Relaxed point defects in GaInO3 (Pnma)

Each is one defect in a periodic cell, named by the atoms that it adds and removes. Nearby atoms may have rearranged, and its site needn't be the most stable one. Unless it was free, the lattice is the bulk crystal's, which may come from another functional.

O in place of one In atom (Ga24In23O73, charge -2, atomic moments summing to 0.9 μB), loosely relaxed in r2SCAN:
120
Lattice="6.022 -9.6817 0 6.022 9.6817 0 0 0 12.6678" pbc="T T T"
O 8.386 -5.649 0.979
O 2.4 -2.461 1.047
O 8.407 -2.435 1.002
O 8.414 0.795 1.013
O 8.398 4.023 1.016
O 5.224 -5.653 1.108
O 5.314 0.797 1.079
In 3.884 2.369 1.144
In 3.885 -4.027 1.19
O 5.265 -2.449 1.15
In 3.919 -0.809 1.16
In 9.934 -0.834 1.19
O 11.203 0.812 1.232
In 9.889 2.422 1.235
O 5.233 4.015 1.166
In 3.869 5.604 1.222
O 5.197 7.201 1.2
O 2.558 0.763 1.419
Ga 6.827 -5.651 1.992
Ga 6.85 -2.426 2.026
Ga 0.836 0.78 1.962
Ga 6.85 0.796 2.028
Ga 6.827 4.021 2.033
Ga 6.835 7.243 2.001
O 6.823 -7.253 2.937
O 6.892 -4.048 2.961
O 0.785 -0.839 2.957
O 6.905 -0.817 2.978
O 6.913 2.408 2.979
O 6.886 5.629 2.978
O 3.871 -4.052 3.362
O 3.939 -0.844 3.369
O 9.846 -0.821 3.363
O 3.922 2.434 3.362
O 9.855 2.42 3.384
O 3.843 5.632 3.384
Ga 3.839 0.796 4.247
Ga 3.825 -5.65 4.314
Ga 3.852 -2.435 4.301
Ga 9.855 -2.429 4.306
Ga 9.854 0.791 4.299
Ga 3.847 4.016 4.316
In 6.919 -7.273 5.069
In 6.932 -4.048 5.105
In 0.907 -0.818 5.082
In 6.916 -0.812 5.122
In 6.916 2.409 5.121
In 6.929 5.645 5.12
O 8.27 -5.665 5.215
O 2.258 -2.431 5.203
O 8.268 -2.427 5.225
O 2.254 0.799 5.176
O 8.271 0.801 5.223
O 8.27 4.025 5.242
O 5.41 -5.649 5.298
O 5.425 -2.445 5.318
O 5.407 0.8 5.302
O 11.434 0.799 5.291
O 5.426 4.037 5.32
O 5.412 7.25 5.301
O 6.638 -7.245 7.292
O 6.65 -4.041 7.324
O 0.628 -0.829 7.296
O 6.655 -0.804 7.338
O 6.651 2.415 7.339
O 6.657 5.652 7.342
O 3.793 -4.041 7.439
O 3.796 -0.825 7.434
O 9.818 -0.792 7.413
O 3.804 2.436 7.414
O 3.798 5.655 7.402
In 5.143 -5.65 7.516
In 5.142 -2.426 7.544
In 5.118 0.803 7.538
In 11.206 0.793 7.532
O 9.833 2.403 7.477
In 5.145 4.041 7.543
In 5.143 7.272 7.534
Ga 8.234 -4.039 8.314
Ga 8.239 -0.799 8.338
Ga 2.201 2.371 8.323
Ga 8.22 2.42 8.345
Ga 2.198 -0.756 8.362
Ga 8.23 5.672 8.362
O 8.196 -5.661 9.238
O 2.082 0.82 9.234
O 2.165 -2.394 9.285
O 8.21 -2.427 9.261
O 8.201 0.809 9.292
O 8.212 4.038 9.282
O 5.186 -5.662 9.678
O 5.224 -2.45 9.677
O 5.211 0.805 9.682
O 11.171 0.776 9.694
O 5.207 4.07 9.677
O 5.17 7.29 9.67
Ga 5.041 -7.288 10.541
Ga 5.179 -0.816 10.641
Ga 5.204 2.426 10.632
Ga 5.255 5.689 10.634
Ga 5.228 -4.044 10.66
Ga 11.279 -0.811 10.717
In 8.309 -5.664 11.375
In 8.153 -2.431 11.427
In 8.135 4.073 11.446
O 6.656 -7.079 11.526
O 6.863 -4.097 11.491
In 2.112 -2.26 11.456
O 6.805 -0.834 11.502
In 8.107 0.794 11.459
O 6.821 2.439 11.498
O 6.843 5.696 11.524
O 3.648 -4.053 11.641
O 9.627 -0.797 11.642
O 3.678 5.7 11.641
O 3.738 -0.962 11.714
O 9.609 2.415 11.659
O 3.749 2.586 11.691
O 0.609 -0.939 11.832
O 1.136 1.514 12.166

Ga in place of one O atom (Ga25In24O71, charge +1), loosely relaxed in r2SCAN:
120
Lattice="6.022 -9.6817 0 6.022 9.6817 0 0 0 12.6678" pbc="T T T"
Ga 5.849 0.809 0.283
O 8.395 -5.635 1.008
O 2.374 -2.43 1.007
O 8.412 -2.397 1.015
O 2.303 0.808 0.975
O 8.69 0.808 1.02
O 8.411 4.013 1.015
O 5.278 -5.597 1.103
O 11.35 0.808 1.069
O 5.278 7.213 1.102
In 3.91 -4.008 1.2
O 5.239 -2.337 1.151
In 3.779 -0.786 1.18
In 10.033 -0.829 1.217
In 3.777 2.403 1.183
In 10.033 2.445 1.217
O 5.238 3.952 1.152
In 3.91 5.624 1.201
Ga 6.843 -5.62 2.052
Ga 6.845 -2.383 2.054
Ga 0.806 0.807 2.07
Ga 6.845 3.999 2.053
Ga 6.843 7.235 2.05
Ga 7.157 0.81 2.158
O 6.896 -7.242 2.982
O 6.876 -4.005 2.98
O 0.874 -0.826 2.982
O 6.876 5.621 2.98
O 7.008 -0.825 3.068
O 7.007 2.443 3.07
O 3.868 -4.032 3.348
O 3.91 -0.785 3.329
O 3.911 2.397 3.33
O 3.868 5.647 3.349
O 9.943 -0.807 3.376
O 9.943 2.422 3.377
Ga 3.844 -5.64 4.316
Ga 3.859 -2.411 4.286
Ga 9.868 -2.425 4.316
Ga 3.857 0.805 4.315
Ga 9.888 0.807 4.33
Ga 3.858 4.025 4.286
In 6.934 -7.256 5.138
In 6.95 -4.031 5.136
In 0.912 -0.81 5.139
In 6.949 5.647 5.136
O 8.291 -5.655 5.194
O 2.27 -2.412 5.194
In 6.957 -0.816 5.188
O 2.262 0.807 5.207
O 8.297 0.808 5.235
In 6.957 2.433 5.188
O 5.426 -5.633 5.32
O 5.417 -2.418 5.317
O 8.308 -2.434 5.274
O 5.426 0.808 5.33
O 11.456 0.808 5.337
O 5.417 4.033 5.317
O 8.308 4.05 5.275
O 5.426 7.249 5.321
O 6.625 -7.252 7.354
O 6.63 -4.016 7.353
O 0.603 -0.814 7.355
O 6.625 -0.808 7.374
O 6.625 2.424 7.374
O 6.629 5.632 7.354
In 5.121 -5.641 7.526
O 3.76 -4.046 7.489
In 5.1 -2.43 7.521
O 3.766 -0.814 7.474
O 9.797 -0.804 7.485
In 5.098 0.808 7.509
In 11.149 0.808 7.549
O 3.766 2.43 7.473
O 9.797 2.42 7.484
In 5.099 4.046 7.521
O 3.76 5.663 7.489
In 5.121 7.257 7.527
Ga 8.188 -4 8.382
Ga 2.171 -0.82 8.366
Ga 8.203 -0.808 8.367
Ga 2.171 2.437 8.365
Ga 8.203 2.424 8.366
Ga 8.188 5.618 8.381
O 8.155 -5.624 9.305
O 2.132 -2.441 9.304
O 2.098 0.809 9.287
O 8.128 0.808 9.321
O 8.132 -2.389 9.366
O 8.132 4.005 9.365
O 5.159 -5.621 9.681
O 5.19 -2.417 9.686
O 5.113 0.806 9.653
O 11.11 0.807 9.716
O 5.188 4.031 9.686
O 5.159 7.234 9.681
Ga 5.178 -7.233 10.608
Ga 5.147 -4.026 10.641
Ga 5.094 -0.809 10.568
Ga 11.2 -0.836 10.608
Ga 5.092 2.422 10.567
Ga 5.147 5.639 10.642
In 8.063 -5.612 11.446
In 2.041 -2.455 11.445
In 2.026 0.807 11.427
In 8.325 0.808 11.419
O 6.738 -7.236 11.54
In 8.065 -2.394 11.516
O 0.716 -0.83 11.54
In 8.066 4.009 11.515
O 6.726 -3.986 11.578
O 9.621 -0.865 11.622
O 3.525 -0.839 11.571
O 3.525 2.454 11.573
O 9.622 2.481 11.623
O 6.726 5.601 11.578
O 3.583 -4.036 11.656
O 6.629 -0.615 11.679
O 6.628 2.231 11.677
O 3.583 5.651 11.658

Ga in place of one O atom (Ga25In24O71, charge +3), loosely relaxed in r2SCAN:
120
Lattice="6.022 -9.6817 0 6.022 9.6817 0 0 0 12.6678" pbc="T T T"
Ga 6.31 0.811 0.392
O 8.428 -5.648 1.029
O 2.406 -2.418 1.03
O 8.42 -2.383 1.008
O 8.421 4 1.008
O 5.277 -5.623 1.082
O 5.271 -2.382 1.086
O 2.443 0.808 1.056
O 8.268 0.808 1.081
O 11.26 0.808 1.1
O 5.27 3.999 1.086
O 5.277 7.239 1.083
In 3.922 -4.022 1.205
In 3.891 -0.816 1.243
In 9.981 -0.838 1.178
In 3.89 2.432 1.244
In 9.981 2.454 1.178
In 3.922 5.638 1.204
Ga 6.846 -5.637 2.031
Ga 6.848 -2.415 2.029
Ga 0.818 0.807 2.03
Ga 6.848 4.033 2.029
Ga 6.846 7.254 2.032
Ga 7.647 0.809 2.856
O 6.836 -7.262 2.967
O 6.858 -4.024 2.967
O 0.814 -0.804 2.969
O 6.765 -0.816 2.995
O 6.764 2.434 2.995
O 6.858 5.641 2.969
O 3.837 -4.059 3.343
O 9.796 -0.765 3.324
O 9.797 2.375 3.323
O 3.837 5.67 3.343
O 3.857 -0.807 3.366
O 3.857 2.418 3.367
Ga 3.789 -5.665 4.306
Ga 3.791 -2.452 4.295
Ga 9.811 -2.407 4.307
Ga 3.803 0.805 4.321
Ga 9.974 0.805 4.342
Ga 3.791 4.063 4.295
O 8.132 0.808 4.763
In 6.928 -7.251 5.137
In 6.883 -4.043 5.127
In 0.906 -0.817 5.139
In 6.884 5.658 5.129
O 8.243 -5.634 5.219
O 2.221 -2.433 5.219
O 8.218 -2.403 5.206
In 6.776 -0.879 5.157
O 2.228 0.807 5.233
In 6.775 2.494 5.156
O 8.218 4.017 5.205
O 5.375 -5.675 5.295
O 5.333 -2.476 5.34
O 5.372 0.807 5.331
O 5.333 4.091 5.34
O 5.375 7.289 5.296
O 11.46 0.807 5.358
O 6.589 -0.815 7.318
O 6.589 2.431 7.318
O 6.612 -7.257 7.373
O 6.603 -4.024 7.364
O 0.59 -0.809 7.374
O 9.783 -0.784 7.356
O 9.783 2.401 7.356
O 6.603 5.64 7.365
In 5.104 -5.651 7.526
O 3.737 -4.063 7.497
O 3.756 -0.814 7.481
In 5.078 0.808 7.545
O 3.756 2.43 7.481
O 3.736 5.68 7.498
In 5.104 7.267 7.528
In 5.064 -2.445 7.571
In 11.157 0.808 7.591
In 5.063 4.061 7.57
Ga 8.196 -0.85 8.245
Ga 8.196 2.47 8.244
Ga 8.164 -4.017 8.392
Ga 2.165 -0.815 8.378
Ga 2.165 2.431 8.378
Ga 8.165 5.634 8.392
O 8.115 0.81 9.123
O 8.177 -5.637 9.333
O 2.156 -2.428 9.333
O 8.145 -2.369 9.333
O 2.108 0.808 9.319
O 8.145 3.986 9.334
O 5.168 -5.641 9.695
O 5.217 -2.405 9.736
O 5.17 0.809 9.695
O 5.217 4.02 9.735
O 5.169 7.255 9.696
O 11.073 0.808 9.757
Ga 5.265 -7.228 10.643
Ga 5.19 -0.798 10.627
Ga 11.288 -0.838 10.643
Ga 5.192 2.414 10.628
Ga 5.197 -4.038 10.662
Ga 5.196 5.651 10.663
In 8.448 0.808 11.128
In 8.145 -5.631 11.478
In 2.123 -2.435 11.478
In 8.115 -2.405 11.486
In 2.144 0.808 11.462
In 8.117 4.021 11.486
O 6.818 -7.263 11.585
O 6.79 -4.006 11.566
O 0.796 -0.803 11.585
O 9.67 -0.825 11.643
O 9.67 2.441 11.643
O 6.789 5.622 11.566
O 3.618 -4.049 11.66
O 3.657 -0.79 11.688
O 6.781 -0.581 11.675
O 6.782 2.199 11.676
O 3.658 2.406 11.688
O 3.617 5.665 11.66

Ga in place of one O atom (Ga25In24O71, charge +5), loosely relaxed in r2SCAN:
120
Lattice="6.022 -9.6817 0 6.022 9.6817 0 0 0 12.6678" pbc="T T T"
Ga 6.461 8.959 0.794
O 8.489 -5.67 1.021
O 8.391 -2.5 1
O 2.053 -1.955 1.007
O 8.333 0.847 0.967
O 8.474 4.053 0.991
O 5.338 -5.848 1.102
O 5.252 -2.502 1.085
O 5.111 0.808 1.136
In 9.852 2.379 1.095
O 5.365 4.152 1.056
In 4.089 -4.202 1.167
In 3.979 -0.913 1.219
O 11.266 0.664 1.217
In 4.052 2.577 1.23
In 3.966 5.705 1.174
In 9.576 -0.815 1.342
O 5.342 7.466 1.258
Ga 6.92 -5.736 2.036
Ga 6.833 -2.511 2.033
Ga 6.758 0.797 1.982
Ga 6.918 4.003 2.006
Ga 6.869 7.169 2.44
O 6.93 -0.834 2.874
O 0.824 -0.644 2.868
O 6.893 2.387 2.923
Ga 5.815 -8.664 3.008
O 6.865 -4.107 2.952
O 7.007 -7.28 3.053
O 6.933 5.518 3.069
O 3.9 -4.104 3.28
O 3.877 -0.818 3.316
O 10.088 2.222 3.304
O 3.897 2.457 3.345
O 3.936 5.703 3.309
O 9.941 -0.74 3.427
Ga 3.902 -2.477 4.232
Ga 3.933 -5.722 4.261
Ga 9.896 -2.417 4.35
Ga 3.834 0.814 4.273
Ga 3.906 4.097 4.288
Ga 9.706 0.766 4.542
O 5.521 -8.862 5.013
O 2.229 -2.454 4.956
In 6.955 -4.027 5.122
In 6.85 -0.832 5.082
In 6.852 2.422 5.105
O 8.349 3.919 5.126
In 7.115 -7.18 5.223
O 8.271 -2.386 5.165
In 0.989 -0.819 5.179
In 7.021 5.565 5.232
O 5.477 -5.675 5.289
O 8.385 -5.555 5.258
O 5.423 -2.458 5.272
O 2.299 0.795 5.26
O 5.402 0.795 5.265
O 5.449 4.055 5.326
O 5.494 7.261 5.267
O 8.156 0.797 5.362
O 6.646 -7.257 7.338
O 6.651 -4.042 7.348
O 0.624 -0.798 7.312
O 6.627 -0.819 7.318
O 9.853 -0.763 7.346
O 6.633 2.435 7.342
O 3.774 -4.014 7.411
O 3.811 -0.831 7.36
O 3.804 2.427 7.412
O 9.842 2.39 7.365
O 6.673 5.666 7.372
In 5.113 -5.633 7.517
In 5.16 -2.432 7.549
In 5.141 0.804 7.526
O 3.813 5.662 7.47
In 5.135 7.268 7.521
In 11.211 0.821 7.61
In 5.139 4.039 7.569
Ga 2.24 -0.835 8.252
Ga 8.241 -0.796 8.25
Ga 8.243 2.418 8.285
Ga 2.227 2.477 8.303
Ga 8.231 -4.023 8.355
Ga 8.246 5.647 8.38
O 2.12 0.798 9.146
O 8.199 0.799 9.235
O 8.212 -5.644 9.321
O 2.167 -2.383 9.297
O 8.215 -2.381 9.266
O 8.232 4.017 9.288
O 5.193 -5.644 9.697
O 5.126 -2.403 9.728
O 5.073 0.815 9.719
O 11.214 0.817 9.727
O 5.186 4.045 9.733
O 5.218 7.305 9.702
Ga 5.22 -4.03 10.634
Ga 11.126 -0.789 10.617
Ga 5.219 5.672 10.638
Ga 5.248 -7.236 10.656
Ga 5.214 -0.792 10.652
Ga 5.232 2.43 10.653
In 2.248 0.877 11.17
In 2.171 -2.425 11.405
In 8.12 -2.416 11.399
In 8.133 0.803 11.356
In 8.119 4.044 11.418
In 8.148 -5.634 11.473
O 6.857 -7.324 11.569
O 6.792 -4.038 11.574
O 6.777 -0.796 11.598
O 0.726 -0.682 11.646
O 6.8 2.414 11.588
O 9.661 2.407 11.618
O 6.818 5.707 11.551
O 3.647 -4.008 11.704
O 9.645 -0.804 11.734
O 3.58 -0.744 11.707
O 3.654 2.395 11.728
O 3.654 5.687 11.67

Ga in place of one O atom (Ga25In24O71, charge -1), loosely relaxed in r2SCAN:
120
Lattice="6.022 -9.6817 0 6.022 9.6817 0 0 0 12.6678" pbc="T T T"
O 8.427 -5.639 1.038
O 2.405 -2.431 1.037
O 2.413 0.806 1.003
O 5.272 -5.665 1.102
O 5.258 -2.441 1.11
O 8.46 -2.432 1.071
O 8.433 0.805 1.088
O 11.279 0.805 1.089
O 8.46 4.044 1.073
O 5.258 4.053 1.111
O 5.272 7.276 1.101
In 3.921 -4.044 1.246
In 3.917 -0.826 1.194
In 9.936 -0.808 1.23
O 5.233 0.806 1.185
In 3.917 2.438 1.194
In 9.936 2.418 1.232
In 3.921 5.656 1.246
Ga 6.851 -5.655 2.031
Ga 6.848 -2.427 2.003
Ga 0.826 0.805 1.986
Ga 6.848 4.042 2.006
Ga 6.851 7.267 2.03
Ga 6.836 0.807 2.052
O 6.862 -7.28 2.962
O 6.866 -4.036 2.958
O 0.839 -0.79 2.963
O 6.871 -0.822 2.962
O 6.872 2.435 2.963
O 6.866 5.65 2.959
O 3.823 -0.843 3.329
O 3.823 2.46 3.329
O 3.897 -4.039 3.376
O 9.902 -0.805 3.376
O 9.903 2.417 3.377
O 3.896 5.655 3.376
Ga 3.783 0.809 4.159
Ga 3.838 -5.645 4.315
Ga 3.811 -2.431 4.327
Ga 9.859 -2.422 4.317
Ga 9.855 0.805 4.318
Ga 3.811 4.048 4.329
In 6.915 -7.264 5.123
O 8.204 -5.628 5.137
In 6.872 -4.025 5.12
O 2.183 -2.441 5.138
In 0.893 -0.805 5.124
In 6.931 -0.835 5.099
O 5.383 0.807 5.147
In 6.933 2.448 5.099
In 6.873 5.637 5.121
O 8.267 -2.453 5.183
O 2.261 0.807 5.196
O 8.255 0.805 5.195
O 8.268 4.065 5.183
O 5.392 -5.671 5.342
O 5.387 -2.44 5.3
O 11.429 0.805 5.329
O 5.388 4.053 5.3
O 5.392 7.283 5.343
O 3.59 -1.005 7.177
O 6.721 -1.015 7.213
In 4.74 0.806 7.163
O 3.589 2.616 7.178
O 6.722 2.626 7.213
O 6.61 -7.276 7.36
O 6.634 -4.073 7.357
O 0.587 -0.795 7.36
O 6.634 5.683 7.357
O 3.776 -4.053 7.456
O 9.791 -0.786 7.503
O 9.79 2.396 7.504
O 3.776 5.663 7.456
In 5.117 -5.656 7.571
In 5.13 -2.412 7.595
In 11.148 0.805 7.551
In 5.131 4.023 7.594
In 5.117 7.265 7.572
Ga 8.169 -0.863 8.314
Ga 2.182 -0.846 8.331
Ga 2.181 2.459 8.333
Ga 8.169 2.474 8.316
Ga 8.209 -4.038 8.359
Ga 8.209 5.647 8.36
O 2.293 0.806 9.247
O 8.172 -5.644 9.325
O 2.152 -2.427 9.323
O 8.173 -2.432 9.338
Ga 5.7 0.805 9.344
O 7.853 0.805 9.284
O 8.172 4.043 9.34
O 5.168 -5.731 9.728
O 5.169 -2.619 9.738
O 11.163 0.805 9.701
O 5.167 4.229 9.737
O 5.168 7.34 9.728
Ga 5.21 -7.313 10.696
Ga 5.23 -4.162 10.709
Ga 5.288 -0.986 10.693
Ga 11.232 -0.76 10.695
Ga 5.287 2.599 10.694
Ga 5.23 5.771 10.71
In 2.207 0.804 11.428
O 6.833 -7.303 11.534
In 8.162 -5.658 11.481
In 2.141 -2.413 11.479
In 8.174 -2.442 11.495
O 0.811 -0.769 11.533
In 8.175 4.052 11.497
O 6.817 -4.074 11.616
In 8.042 0.806 11.574
O 6.817 5.683 11.617
O 3.645 -4.071 11.698
O 3.649 -0.868 11.682
O 9.638 -0.764 11.671
O 9.639 2.374 11.672
O 3.648 2.478 11.682
O 3.645 5.68 11.699
O 6.816 -0.911 11.828
O 6.815 2.521 11.83

Ga in place of one O atom (Ga25In24O71, charge +2, atomic moments summing to 0.7 μB), loosely relaxed in r2SCAN:
120
Lattice="6.022 -9.6817 0 6.022 9.6817 0 0 0 12.6678" pbc="T T T"
Ga 5.897 0.81 0.212
O 8.384 -5.616 1.01
O 2.363 -2.45 1.009
O 8.4 -2.386 1.011
O 2.378 0.808 1.012
O 8.572 0.808 1
O 8.4 4.002 1.011
O 5.266 -5.612 1.095
O 5.231 -2.348 1.135
O 11.32 0.808 1.077
O 5.23 3.963 1.135
O 5.266 7.228 1.094
In 3.904 -4.027 1.202
In 3.766 -0.836 1.225
In 10.001 -0.823 1.214
In 10.001 2.439 1.215
In 3.764 2.453 1.227
In 3.904 5.643 1.202
Ga 6.825 -5.622 2.048
Ga 6.833 -2.408 2.039
Ga 6.832 4.024 2.039
Ga 6.826 7.237 2.047
Ga 0.808 0.808 2.05
Ga 7.166 0.81 2.256
O 6.899 -7.249 2.965
O 6.862 -4.012 2.979
O 0.877 -0.818 2.964
O 6.928 -0.829 3.043
O 6.928 2.447 3.045
O 6.862 5.628 2.979
O 3.861 -4.034 3.345
O 3.912 -0.784 3.341
O 3.912 2.398 3.343
O 3.861 5.649 3.345
O 9.91 -0.803 3.362
O 9.91 2.418 3.364
Ga 3.839 -5.643 4.313
Ga 3.851 -2.42 4.295
Ga 9.861 -2.423 4.312
Ga 3.845 0.807 4.334
Ga 9.888 0.806 4.329
Ga 3.851 4.035 4.296
In 6.925 -7.258 5.133
In 6.941 -4.035 5.14
In 0.904 -0.809 5.133
In 6.941 5.651 5.139
O 8.281 -5.657 5.193
O 2.26 -2.41 5.192
O 8.289 -2.429 5.248
In 6.932 -0.825 5.188
O 2.25 0.807 5.212
O 8.259 0.807 5.165
In 6.932 2.441 5.189
O 8.29 4.045 5.249
O 5.42 -5.64 5.314
O 5.409 -2.425 5.32
O 5.419 0.808 5.33
O 11.45 0.807 5.331
O 5.409 4.041 5.32
O 5.42 7.256 5.314
O 6.626 -7.256 7.357
O 6.63 -4.022 7.36
O 0.605 -0.811 7.358
O 6.619 -0.813 7.368
O 6.619 2.427 7.369
O 6.63 5.637 7.36
In 5.123 -5.645 7.53
O 3.76 -4.052 7.492
In 5.096 -2.435 7.528
O 3.77 -0.814 7.48
O 9.801 -0.803 7.459
In 5.1 0.808 7.516
O 3.77 2.429 7.478
O 9.801 2.416 7.459
In 5.097 4.05 7.527
O 3.761 5.667 7.491
In 5.124 7.26 7.531
In 11.154 0.807 7.556
Ga 8.208 -0.822 8.335
Ga 8.208 2.432 8.336
Ga 8.19 -4.008 8.386
Ga 2.173 -0.817 8.365
Ga 2.172 2.432 8.363
Ga 8.189 5.623 8.386
O 8.17 -5.634 9.316
O 2.148 -2.434 9.317
O 2.111 0.808 9.3
O 8.129 0.805 9.274
O 8.139 -2.387 9.36
O 8.139 4 9.359
O 5.174 -5.629 9.692
O 5.195 -2.419 9.697
O 5.117 0.809 9.667
O 11.114 0.808 9.731
O 5.195 4.037 9.696
O 5.175 7.244 9.692
Ga 5.212 -7.234 10.623
Ga 5.164 -4.032 10.649
Ga 5.11 -0.813 10.568
Ga 11.234 -0.832 10.623
Ga 5.111 2.432 10.567
Ga 5.164 5.647 10.65
In 8.377 0.808 11.338
In 2.068 0.808 11.434
In 8.083 -5.612 11.45
In 2.061 -2.454 11.45
In 8.085 -2.397 11.502
In 8.087 4.012 11.502
O 6.771 -7.246 11.566
O 6.742 -3.986 11.584
O 9.643 -0.859 11.634
O 0.749 -0.82 11.566
O 3.579 -0.815 11.639
O 3.581 2.431 11.64
O 9.643 2.474 11.634
O 6.743 5.601 11.585
O 3.593 -4.036 11.658
O 6.659 -0.595 11.677
O 6.66 2.213 11.676
O 3.593 5.652 11.659

Ga in place of one O atom (Ga25In24O71, charge +4, atomic moments summing to 0.7 μB), loosely relaxed in r2SCAN:
120
Lattice="6.022 -9.6817 0 6.022 9.6817 0 0 0 12.6678" pbc="T T T"
Ga 6.56 0.807 0.334
O 8.392 -5.602 1.026
O 2.369 -2.465 1.026
O 8.418 -2.365 1.002
O 8.419 3.981 1.002
O 5.278 -5.62 1.069
O 5.248 -2.364 1.091
O 2.475 0.808 1.093
O 8.34 0.807 1.091
O 11.287 0.808 1.077
O 5.248 3.979 1.089
O 5.278 7.235 1.067
In 3.918 -4.037 1.206
In 10.005 -0.837 1.172
In 10.005 2.452 1.174
In 3.917 5.652 1.205
In 3.792 -0.887 1.28
In 3.792 2.502 1.279
Ga 6.824 -5.611 2.046
Ga 6.841 -2.391 2.019
Ga 0.817 0.808 2.045
Ga 6.841 4.006 2.017
Ga 6.824 7.226 2.045
O 6.749 -0.758 2.935
Ga 7.753 0.807 2.895
O 6.75 2.373 2.933
O 6.839 -7.251 2.96
O 6.834 -3.995 2.967
O 0.816 -0.816 2.96
O 6.833 5.61 2.966
O 3.819 -4.073 3.341
O 9.753 -0.727 3.321
O 9.755 2.339 3.322
O 3.82 5.687 3.341
O 3.853 -0.817 3.381
O 3.853 2.427 3.38
Ga 3.768 -5.681 4.305
Ga 3.777 -2.473 4.306
Ga 9.79 -2.388 4.305
Ga 3.789 0.805 4.327
Ga 3.778 4.085 4.302
Ga 9.969 0.805 4.403
O 8.125 0.807 4.82
In 6.925 -7.244 5.144
In 6.866 -4.035 5.129
In 6.733 -0.873 5.128
In 0.902 -0.824 5.144
In 6.733 2.487 5.127
In 6.865 5.649 5.128
O 8.228 -5.621 5.215
O 2.204 -2.447 5.218
O 8.19 -2.381 5.187
O 2.212 0.806 5.225
O 8.19 3.996 5.186
O 5.361 -5.682 5.286
O 5.318 -2.479 5.339
O 5.355 0.807 5.33
O 5.318 4.092 5.338
O 5.36 7.296 5.285
O 11.472 0.807 5.372
O 6.572 -0.82 7.301
O 9.79 -0.785 7.35
O 6.573 2.437 7.301
O 6.61 -7.254 7.382
O 6.598 -4.02 7.365
O 0.587 -0.812 7.382
O 9.79 2.401 7.351
O 6.598 5.636 7.365
In 5.103 -5.647 7.528
O 3.734 -4.061 7.5
O 3.754 -0.808 7.48
O 3.753 2.424 7.479
O 3.734 5.677 7.499
In 5.103 7.263 7.528
In 5.058 -2.441 7.579
In 5.082 0.808 7.561
In 11.164 0.808 7.604
In 5.058 4.057 7.577
Ga 8.186 -0.866 8.202
Ga 8.186 2.483 8.203
Ga 8.16 -4.018 8.391
Ga 2.166 -0.815 8.377
Ga 2.167 2.429 8.379
Ga 8.16 5.634 8.391
O 8.083 0.808 9.063
O 8.184 -5.638 9.336
O 2.162 -2.428 9.336
O 8.145 -2.361 9.328
O 2.104 0.807 9.326
O 8.144 3.978 9.329
O 5.184 -5.628 9.7
O 5.169 0.81 9.721
O 5.185 7.245 9.7
O 5.22 -2.385 9.753
O 11.051 0.809 9.78
O 5.22 4.002 9.751
Ga 5.297 -7.212 10.646
Ga 11.32 -0.852 10.644
Ga 5.206 -4.024 10.666
Ga 5.195 -0.79 10.655
Ga 5.2 2.409 10.655
Ga 5.203 5.64 10.665
In 8.573 0.808 11.01
In 8.144 -5.619 11.471
In 2.12 -2.447 11.471
In 8.143 -2.411 11.479
In 2.168 0.809 11.462
In 8.145 4.03 11.479
O 6.843 -7.264 11.595
O 6.795 -3.99 11.574
O 0.821 -0.801 11.595
O 9.693 -0.837 11.635
O 9.693 2.454 11.636
O 6.793 5.606 11.573
O 3.626 -4.038 11.663
O 3.678 -0.773 11.74
O 6.814 -0.562 11.687
O 6.817 2.18 11.688
O 3.681 2.389 11.739
O 3.625 5.655 11.663
